Relaxed structures: amorphous Al38Hf36La26 oxide

A learned potential made each cell by melting and quenching, and DFT then relaxed it at 0 K.

A cell of the glass, with its volume free (Al14Hf13La10O62), relaxed in r2SCAN+rVV10:
99
Lattice="11.056 0 0 0 11.056 0 0 0 11.056" pbc="T T T"
O 5.518 5.933 0.044
O 2.717 7.103 0.19
Hf 4.697 8.118 0.173
O 4.023 2.06 0.559
O 2.862 4.45 0.643
Hf 2.174 10.028 0.67
O 8.019 6.343 1.076
O 9.185 10.358 1.088
O 8.6 2.088 1.198
O 0.778 2.833 1.486
Hf 7.917 8.428 1.509
La 10.215 4.444 1.645
Al 2.436 5.924 1.557
O 3.858 9.32 1.594
O 6.021 4.044 1.673
Al 6.412 5.832 1.754
O 5.902 7.59 1.904
O 2.546 0.522 2.149
Al 9.303 0.709 2.115
O 0.744 6.205 2.05
Al 4.086 1.419 2.184
O 5.794 1.087 2.333
O 1.129 9.172 2.327
Hf 7.209 2.775 2.744
O 9.499 7.974 2.724
Al 0.184 7.718 2.762
O 10.824 0.743 2.933
O 3.307 6.282 3.036
Hf 1.325 1.969 3.248
O 8.544 4.116 3.274
O 6.992 9.279 3.272
O 8.195 0.937 3.474
O 3.535 2.442 3.557
O 6.786 6.077 3.574
La 3.052 8.852 3.695
O 0.399 3.59 3.984
Al 6.308 7.736 4.016
Hf 6.425 11.035 3.958
O 0.722 7.783 4.456
O 6.327 2.44 4.576
O 4.5 10.783 4.565
Al 3.833 6.136 4.711
Al 4.664 2.994 4.848
O 4.746 7.667 4.798
La 10.901 10.196 4.818
O 1.429 1.041 5.05
La 8.387 5.701 5.156
O 4.477 4.649 5.283
Al 10.94 3.826 5.605
O 7.211 7.832 5.625
Hf 3.126 0.5 5.844
O 2.221 9.66 5.763
O 7.195 10.672 5.778
O 10.772 5.588 6.033
O 9.21 3.634 6.061
O 2.71 6.536 6.053
O 4.118 2.206 6.328
Hf 0.821 7.206 6.408
O 10.089 0.495 6.464
O 10.368 8.639 6.504
La 8.202 1.614 6.579
Al 7.018 9.203 6.715
O 0.839 3.172 6.928
La 3.061 4.251 7.441
La 3.585 8.792 7.722
O 2.953 0.186 7.808
O 5.761 9.846 7.918
Al 9.803 8.793 8.136
O 8.067 9.033 8.126
O 1.452 8.195 8.203
La 0.489 0.915 8.283
La 10.435 4.339 8.483
O 1.442 5.617 8.481
O 9.154 2.182 8.628
O 7.463 6.132 8.81
O 10.153 7.161 8.762
O 4.794 4.827 8.882
O 4.871 7.58 9.188
O 10.195 10.192 9.176
Al 5.808 6.146 9.278
Al 6.973 9.784 9.317
O 3.342 2.867 9.416
La 4.581 0.822 9.456
O 7.159 0.434 9.647
O 0.544 2.838 9.674
Hf 1.081 7.052 9.865
O 6.162 2.799 10.019
Hf 8.824 6.317 10.233
O 3.632 9.691 10.202
Hf 8.018 2.265 10.251
O 8.755 4.197 10.464
O 1.706 0.584 10.572
O 10.782 5.757 10.687
Hf 4.702 3.965 10.79
O 9.001 8.264 10.821
Al 10.116 9.606 10.824
O 0.656 8.888 10.881
O 6.528 9.05 10.872
Hf 1.969 2.553 10.97

A cell of the glass, with its volume free (Al15Hf14La9O64), relaxed in r2SCAN+rVV10:
102
Lattice="10.7259 0 0 0 10.7259 0 0 0 10.7259" pbc="T T T"
O 10.636 2.048 0.037
La 2.569 0.694 0.123
Al 4.118 3.851 0.084
Al 0.627 3.778 0.173
O 5.048 0.276 0.274
La 2.756 6.622 0.398
O 0.633 10.255 0.35
Al 6.995 10.616 0.616
O 2.385 4.028 0.69
O 8.893 10.586 0.677
O 7.901 5.528 0.772
La 6.481 7.499 1.063
O 0.657 7.606 1.231
Al 10.46 0.747 1.416
O 4.804 5.035 1.356
O 8.898 7.891 1.358
La 6.891 3.409 1.686
O 4.035 2.357 1.768
Hf 9.733 6.026 1.775
O 0.336 4.041 1.984
O 4.104 7.543 1.966
O 1.367 1.483 2.14
O 6.486 9.774 2.081
O 3.204 10.076 2.191
O 9.42 1.777 2.428
Hf 4.827 0.606 2.612
O 6.587 1.471 2.809
Hf 2.362 3.498 2.759
Al 0.444 8.373 2.821
O 10.58 10.055 2.847
O 2.481 5.557 2.915
O 8.854 4.582 2.952
Hf 4.593 5.653 3.238
Al 10.068 3.192 3.259
O 6.276 6.827 3.296
Al 3.606 8.589 3.303
Hf 1.741 0.159 3.568
O 10.255 7.116 3.637
La 8.234 10.697 3.567
O 6.308 4.287 3.935
O 1.872 8.733 3.851
O 3.423 1.148 4.102
O 4.873 9.579 4.243
O 0.895 3.301 4.26
O 3.834 3.989 4.298
Al 7.998 4.415 4.523
O 3.953 7.192 4.551
O 8.919 2.863 4.689
O 7.875 8.559 4.668
Hf 5.95 7.908 4.99
O 0.752 0.868 5.138
Al 9.229 7.455 5.156
O 8.611 5.83 5.286
La 1.942 6.203 5.471
O 6.183 1.825 5.565
Hf 5.336 3.804 5.773
Al 0.948 2.559 5.897
O 8.574 0.124 6.004
O 5.953 6.048 6.072
O 10.719 7.778 6.217
La 4.095 0.452 6.336
Hf 8.042 2.041 6.344
O 7.374 4.031 6.409
O 1.154 4.268 6.713
O 3.84 4.945 6.776
Al 7.64 5.838 6.819
O 2.386 2.037 6.853
La 0.088 10.309 6.882
O 8.391 7.57 6.97
O 5.496 8.355 6.967
O 10.195 2.319 7.089
O 2.299 9.894 7.172
O 4.882 2.734 7.539
O 2.902 7.183 7.665
O 9.73 5.515 7.833
La 7.352 9.527 7.809
Al 10.003 7.298 7.875
Hf 2.897 3.629 8.044
Al 10.535 3.904 7.963
Hf 4.806 6.488 7.984
O 7.451 1.442 8.211
Al 2.266 8.638 8.374
O 5.117 10.665 8.444
O 6.871 5.793 8.479
O 0.559 8.265 8.817
O 9.474 10.361 8.884
O 9.048 3.476 9.15
O 1.12 3.723 9.152
Hf 5.639 1.834 9.266
O 3.796 5.092 9.402
O 9.006 7.435 9.434
Hf 8.517 5.394 9.606
Hf 9.006 1.458 9.673
O 3.604 2.422 9.654
O 4.932 7.598 9.753
O 3.065 9.276 9.818
Al 4.875 9.457 9.78
O 6.756 9.37 10.101
O 5.82 3.511 10.329
Hf 9.981 8.863 10.613
O 7.281 1.542 10.702
O 10.397 5.339 10.69

A cell of the glass, with its volume free (Al14Hf13La10O62), relaxed in r2SCAN+rVV10:
99
Lattice="10.9117 0 0 0 10.9117 0 0 0 10.9117" pbc="T T T"
Hf 4.833 5.346 0.245
Al 0.275 7.609 0.336
Hf 3.565 8.806 0.326
Al 10.095 4.879 0.439
Al 9.525 10.151 0.411
O 9.163 3.33 0.61
O 6.825 1.189 0.679
O 3.957 2.317 0.714
O 2.36 10.458 0.662
Al 6.562 10.369 0.766
Hf 2.113 3.375 0.915
O 6.265 3.915 1.008
Al 5.611 2.283 1.228
O 8.985 6.011 1.297
O 5.733 6.701 1.338
O 5.091 9.7 1.457
O 10.776 10.898 1.482
O 0.637 4.564 1.553
O 8.132 10.045 1.558
O 3.571 4.665 2.024
O 0.364 7.465 2.105
La 8.979 1.763 2.247
O 3.144 8.176 2.266
O 2.099 2.256 2.691
Al 9.764 6.721 2.674
La 1.617 10.158 2.917
O 5.586 2.057 2.971
La 1.922 6.011 3.149
Al 4.697 8.817 3.094
La 6.676 5.795 3.233
Al 8.091 9.488 3.293
O 8.833 7.941 3.417
Hf 3.86 3.099 3.463
O 10.429 2.743 3.635
O 6.415 9.108 3.626
O 7.848 3.608 3.826
O 8.833 0.024 3.96
O 9.93 5.628 4.06
O 3.782 10.003 4.145
Al 1.102 2.469 4.329
O 5.236 4.345 4.347
O 4.78 7.418 4.332
O 2.315 3.838 4.614
O 1.39 0.794 4.755
Hf 6.399 2.64 4.871
Hf 9.481 3.863 5.112
O 0.857 8.992 5.054
O 4.211 2.014 5.152
Al 6.336 8.285 5.254
O 1.519 6.155 5.426
O 6.4 0.676 5.502
O 7.041 6.648 5.493
O 7.946 9.089 5.706
Hf 4.389 0.158 5.765
La 9.59 7.388 5.853
La 2.93 7.888 5.885
Al 0.981 10.511 5.935
Hf 8.493 0.084 5.957
O 8.353 2.19 6.005
O 0.3 3.164 5.986
O 5.212 9.158 6.389
Hf 1.931 4.412 6.616
O 10.397 0.056 6.733
O 6.138 3.404 6.737
O 9.251 5.017 6.746
O 2.584 10.304 6.791
La 5.791 5.643 7.267
O 3.377 5.649 7.502
O 4.999 0.633 7.756
Hf 6.789 1.846 7.833
O 2.23 2.776 7.775
O 7.529 10.827 7.811
O 2.052 7.984 8.036
O 0.745 5.193 8.089
O 9.429 7.247 8.183
O 6.425 7.7 8.244
La 10.741 1.863 8.345
Al 9.938 5.584 8.284
Hf 5.925 9.609 8.351
Al 2.412 9.637 8.49
O 8.428 2.514 8.793
O 1.532 0.079 9.111
La 3.54 1.776 9.274
Hf 2.161 6.327 9.298
O 4.011 9.655 9.32
O 5.885 2.602 9.443
O 9.072 4.998 9.704
O 6.347 5.275 9.692
O 10.059 0.347 10.09
La 7.868 7.292 10.061
Hf 7.57 3.635 10.239
O 3.947 6.968 10.246
O 6.785 9.521 10.184
O 2.958 4.578 10.308
O 0.344 6.052 10.437
O 1.756 8.13 10.527
O 1.2 2.127 10.596
Al 0.902 0.353 10.809
O 9.777 8.518 10.887

A cell of the glass, with its volume free (Al14Hf13La10O62), relaxed in r2SCAN+rVV10:
99
Lattice="10.9403 0 0 0 10.9403 0 0 0 10.9403" pbc="T T T"
O 3.803 2.582 0.032
Al 2.955 8.712 0.026
O 6.486 9.475 0.034
O 9.984 2.619 0.11
O 6.797 3.542 0.11
O 1.378 7.947 0.381
O 1.678 4.191 0.557
Al 6.37 0.141 0.695
O 7.984 7.281 0.68
Al 6.152 7.794 0.679
O 4.275 8.275 1.137
O 10.772 0.197 1.187
O 5.776 5.985 1.153
O 7.619 1.173 1.28
Hf 10.696 4.297 1.403
O 2.316 1.232 1.635
Hf 2.682 3.197 1.913
O 10.788 6.16 2.007
O 5.287 0.16 2.094
Al 0.899 7.638 2.071
Al 1.172 0.06 2.275
Al 4.896 9.431 2.343
La 6.26 2.979 2.407
O 2.053 9.553 2.387
O 6.36 8.388 2.512
O 9.238 3.589 2.601
La 9.112 1.05 2.814
O 4.192 3.998 2.793
O 1.022 3.252 3.044
La 8.518 7.369 3.026
O 2.172 7.143 3.22
O 10.724 8.399 3.343
La 4.918 6.314 3.366
O 6.945 4.882 3.543
Al 2.589 8.75 3.828
O 0.417 0.444 3.883
O 4.288 9.045 3.978
O 8.613 9.947 4.141
O 7.62 2.144 4.332
Hf 8.513 4.09 4.495
O 9.474 5.829 4.725
O 2.942 1.495 4.875
Hf 1.096 2.174 4.867
O 7.135 7.416 5.025
Hf 10.419 9.674 4.979
O 3.472 6.014 5.099
La 0.832 6.452 5.223
O 1.686 9.063 5.317
La 6.379 9.43 5.259
O 10.109 2.878 5.465
O 1.624 4.051 5.745
O 4.674 3.377 5.856
Al 3.314 4.557 5.932
O 10.074 8.265 6.336
O 7.589 4.127 6.364
O 5.763 0.574 6.542
O 9.838 10.932 6.487
Hf 4.054 1.489 6.56
La 8.124 1.585 6.708
La 8.281 6.585 6.882
O 1.157 1.772 6.992
O 4.532 8.498 7.059
Hf 2.538 8.953 7.213
Hf 0.068 3.662 7.298
O 10.494 5.551 7.271
O 5.939 6.069 7.341
O 2.013 7.043 7.321
Hf 5.802 4.126 7.419
O 3.64 4.869 7.628
O 7.619 9.473 7.573
O 3.098 0.024 7.652
Hf 9.589 9.576 8.091
O 0.835 9.785 8.103
Al 1.434 0.518 8.193
O 9.499 2.858 8.289
O 4.262 2.467 8.379
Hf 4.278 6.75 8.367
O 6.942 2.787 8.591
O 1.226 4.102 8.828
La 5.484 9.88 8.919
O 9.535 7.707 9.113
O 3.194 8.394 9.197
La 0.855 6.565 9.308
O 9.672 0.141 9.388
Hf 3.038 4.012 9.536
O 5.156 4.435 9.497
O 7.709 5.445 9.451
Al 5.579 2.6 9.831
O 5.679 7.166 9.829
O 1.381 1.173 9.864
Hf 8.547 3.549 9.898
O 3.063 5.929 9.887
O 5.787 0.917 10.178
Al 8.787 6.622 10.277
Al 6.19 5.427 10.507
Al 10.605 1.006 10.58
O 9.847 5.177 10.617
O 3.438 10.379 10.665
Al 2.884 1.001 10.904
